Relaxed structures from a DFT study of the gas-phase oxidative addition RhCl(CO) + N2H4 → Rh(NH2)2Cl(CO)

They can include metastable forms and fragments. Learned potentials proposed many of the starting structures.

A free molecule (1 C, 1 Cl, 4 H, 2 N, 1 O and 1 Rh atoms, singlet), relaxed in ωB97X-D3(BJ):
10
pbc="F F F"
Rh -0.013 -0.353 0.304
C -0.753 -0.839 -1.386
O -1.19 -1.122 -2.393
Cl 0.869 0.164 2.379
N -1.513 0.643 0.767
H -2.151 1.067 0.105
H -1.403 1.222 1.594
N 1.729 -0.43 -0.341
H 2.433 -0.049 0.283
H 1.991 -0.303 -1.311

The reactants' complex (1 C, 1 Cl, 4 H, 2 N, 1 O and 1 Rh atoms, triplet), relaxed in ωB97X-D3(BJ):
10
pbc="F F F"
Rh -0.277 -1.446 0.433
C -0.655 -2.318 -1.22
O -0.871 -2.816 -2.224
Cl 0.084 -0.723 2.629
N 0.491 0.586 -0.28
H 0.45 0.7 -1.286
H 1.462 0.661 0.019
N -0.342 1.585 0.317
H -0.482 1.291 1.281
H 0.141 2.479 0.331
